Relaxed structures: P4/nmm LaSF(001) on P-4m2 InGaAs2(100) [zincblende (110)]

3 cells of LaSF(001) on 2 of InGaAs2(100), with [100] along [010]; the film is strained by +2.2% and −2.1% in the plane and +0.0% along its normal. The learned potential PET-MAD placed the film on the substrate, for up to three pairs of terminations. DFT then relaxed up to 6 Å on each side of the interface, with the rest of the substrate held and the rest of the film rigid, and the same atoms of each slab alone.

The interface (24 As, 18 F, 12 Ga, 12 In, 18 La and 18 S atoms), relaxed in r2SCAN+rVV10:
102
Lattice="4.1287 0 0 0 11.8581 0 0 0 57.6" pbc="T T F"
As 4.125 1.472 6.687
As 4.125 7.401 6.687
Ga 2.061 2.571 7.455
Ga 2.061 8.5 7.455
In 0.001 0.029 8.921
In 0.001 5.958 8.921
As 2.063 4.346 9.116
As 2.063 10.274 9.116
As 0.002 1.565 11.092
As 0.002 7.494 11.092
Ga 2.066 2.944 11.158
Ga 2.066 8.873 11.158
In 0 0 13.193
As 2.064 4.327 13.193
In 0 5.929 13.193
As 2.064 10.256 13.193
As 0 1.602 15.258
Ga 2.064 2.965 15.258
As 0 7.531 15.258
Ga 2.064 8.893 15.258
In 0 0 17.322
As 2.064 4.327 17.322
In 0 5.929 17.322
As 2.064 10.256 17.322
As 0 1.602 19.386
Ga 2.064 2.965 19.386
As 0 7.531 19.386
Ga 2.064 8.893 19.386
In 0 0 21.451
As 2.064 4.327 21.451
In 0 5.929 21.451
As 2.064 10.256 21.451
As 0 1.602 23.515
Ga 2.064 2.965 23.515
As 0 7.531 23.515
Ga 2.064 8.893 23.515
In 4.127 5.835 25.522
As 2.063 10.358 25.515
As 2.063 4.242 25.621
In 4.127 0.105 25.656
As 4.126 7.572 27.442
Ga 2.062 8.88 27.449
Ga 2.062 3.02 27.815
As 4.126 1.614 27.863
In 4.125 5.996 29.46
In 4.126 11.394 29.483
As 2.062 9.862 29.645
As 2.061 4.476 29.789
S 4.125 7.176 31.873
S 4.125 11.302 32.164
S 4.125 3.122 32.261
La 2.06 9.17 32.803
La 2.06 5.129 32.85
La 2.06 1.302 33.135
F 2.06 7.2 34.395
F 4.124 9.13 34.432
F 4.124 5.264 34.511
F 2.06 11.075 34.517
F 2.06 3.281 34.607
F 4.124 1.224 34.673
La 4.124 3.259 36.139
La 4.124 7.184 36.074
La 4.124 11.107 36.142
S 2.06 1.256 36.94
S 2.06 5.208 36.94
S 2.06 9.161 36.94
S 4.124 3.232 39.047
S 4.124 7.184 39.047
S 4.124 11.137 39.047
La 2.059 1.255 39.867
La 2.059 5.208 39.867
La 2.059 9.161 39.867
F 4.124 1.256 41.471
F 2.059 3.232 41.45
F 4.124 5.208 41.471
F 2.059 7.184 41.45
F 4.124 9.161 41.471
F 2.059 11.137 41.45
La 4.124 3.232 43.055
La 4.124 7.185 43.055
La 4.124 11.137 43.055
S 2.06 1.256 43.874
S 2.06 5.208 43.874
S 2.06 9.161 43.874
S 4.124 3.232 45.981
S 4.124 7.184 45.981
S 4.124 11.137 45.981
La 2.062 1.254 46.8
La 2.062 5.207 46.8
La 2.062 9.159 46.8
F 0.002 1.252 48.425
F 2.064 3.228 48.391
F 0.002 5.205 48.425
F 2.064 7.181 48.391
F 0.002 9.157 48.425
F 2.064 11.133 48.391
La 0.002 3.228 50.026
La 0.002 7.181 50.026
La 0.002 11.133 50.026
S 2.064 1.258 50.917
S 2.064 5.21 50.917
S 2.064 9.163 50.917

The strained slab of P4/nmm LaSF(001) alone (18 F, 18 La and 18 S atoms), relaxed in r2SCAN+rVV10:
54
Lattice="4.1287 0 0 0 11.8581 0 0 0 32" pbc="T T F"
S 4.12 3.236 6.57
S 4.12 7.188 6.57
S 4.12 11.141 6.57
La 2.056 1.259 7.467
La 2.056 5.211 7.467
La 2.056 9.164 7.467
F 2.056 3.235 9.042
F 2.056 7.188 9.042
F 2.056 11.141 9.042
F 4.12 1.258 9.082
F 4.12 5.211 9.082
F 4.12 9.164 9.082
La 4.12 3.235 10.655
La 4.12 7.188 10.655
La 4.12 11.14 10.655
S 2.055 1.259 11.478
S 2.055 5.212 11.478
S 2.055 9.164 11.478
S 4.12 3.235 13.585
S 4.12 7.187 13.585
S 4.12 11.14 13.585
La 2.055 1.259 14.405
La 2.055 5.211 14.405
La 2.055 9.164 14.405
F 4.12 1.259 16.01
F 2.055 3.235 15.988
F 4.12 5.212 16.01
F 2.055 7.187 15.988
F 4.12 9.164 16.01
F 2.055 11.14 15.988
La 4.12 3.235 17.593
La 4.12 7.188 17.593
La 4.12 11.141 17.593
S 2.055 1.259 18.412
S 2.055 5.212 18.412
S 2.055 9.164 18.412
S 4.12 3.235 20.52
S 4.12 7.187 20.52
S 4.12 11.14 20.52
La 2.058 1.257 21.338
La 2.058 5.21 21.338
La 2.058 9.162 21.338
F 2.06 3.231 22.93
F 2.06 7.184 22.93
F 2.06 11.137 22.93
F 4.127 1.255 22.963
F 4.127 5.208 22.963
F 4.127 9.161 22.963
La 4.127 3.231 24.564
La 4.127 7.184 24.564
La 4.127 11.137 24.564
S 2.06 1.261 25.456
S 2.06 5.213 25.456
S 2.06 9.166 25.456

The interface (24 As, 18 F, 12 Ga, 12 In, 18 La and 18 S atoms), relaxed in r2SCAN+rVV10:
102
Lattice="4.1287 0 0 0 11.8581 0 0 0 57.6" pbc="T T F"
As 2.058 4.101 6.803
As 2.058 10.031 6.803
In 4.123 5.509 7.441
In 4.123 11.438 7.441
As 0 1.605 9.05
Ga 2.066 2.978 9.003
As 0 7.534 9.05
Ga 2.066 8.907 9.003
As 2.065 4.307 11.119
In 0.001 5.923 11.142
As 2.065 10.236 11.119
In 0.001 11.852 11.142
As 0 1.602 13.191
Ga 2.064 2.965 13.191
As 0 7.531 13.191
Ga 2.064 8.893 13.191
In 0 0 15.255
As 2.064 4.327 15.255
In 0 5.929 15.255
As 2.064 10.256 15.255
As 0 1.602 17.32
Ga 2.064 2.965 17.32
As 0 7.531 17.32
Ga 2.064 8.893 17.32
In 0 0 19.384
As 2.064 4.327 19.384
In 0 5.929 19.384
As 2.064 10.256 19.384
As 0 1.602 21.448
Ga 2.064 2.965 21.448
As 0 7.531 21.448
Ga 2.064 8.893 21.448
In 0 0 23.513
As 2.064 4.327 23.513
In 0 5.929 23.513
As 2.064 10.256 23.513
Ga 2.066 2.86 25.511
As 0.002 7.628 25.531
As 0.002 1.497 25.647
Ga 2.066 8.983 25.627
As 2.068 4.37 27.407
In 0.004 5.888 27.436
As 2.068 10.255 27.812
In 0.003 0.039 27.879
Ga 2.069 3.107 29.47
Ga 2.069 8.406 29.492
As 0.005 7.114 29.683
As 0.005 1.829 29.82
S 2.07 4.388 31.666
S 2.07 8.571 31.976
S 2.07 0.373 32.166
La 0.006 6.404 32.692
La 0.006 2.384 32.789
La 0.006 10.41 32.99
F 0.007 4.45 34.289
F 2.071 6.371 34.299
F 2.071 2.52 34.415
F 0.007 8.323 34.385
F 0.007 0.503 34.511
F 2.071 10.302 34.546
La 2.071 0.491 36.022
La 2.071 4.428 35.976
La 2.071 8.351 36.025
S 0.007 2.448 36.828
S 0.007 6.401 36.828
S 0.007 10.354 36.828
S 2.071 0.471 38.935
S 2.071 4.424 38.935
S 2.071 8.377 38.935
La 0.007 2.448 39.755
La 0.007 6.401 39.755
La 0.007 10.353 39.755
F 0.007 0.471 41.338
F 0.007 4.424 41.338
F 0.007 8.377 41.338
F 2.071 2.448 41.359
F 2.071 6.401 41.359
F 2.071 10.354 41.359
La 2.071 0.472 42.943
La 2.071 4.425 42.943
La 2.071 8.377 42.943
S 0.007 2.448 43.762
S 0.007 6.401 43.762
S 0.007 10.354 43.762
S 2.071 0.471 45.87
S 2.071 4.424 45.87
S 2.071 8.377 45.87
La 0.01 2.446 46.688
La 0.01 6.399 46.688
La 0.01 10.352 46.688
F 0.012 0.468 48.279
F 2.078 2.445 48.313
F 0.012 4.421 48.279
F 2.078 6.397 48.313
F 0.012 8.373 48.279
F 2.078 10.35 48.313
La 2.079 0.468 49.914
La 2.079 4.421 49.914
La 2.079 8.373 49.914
S 0.011 2.45 50.805
S 0.011 6.403 50.805
S 0.011 10.355 50.805
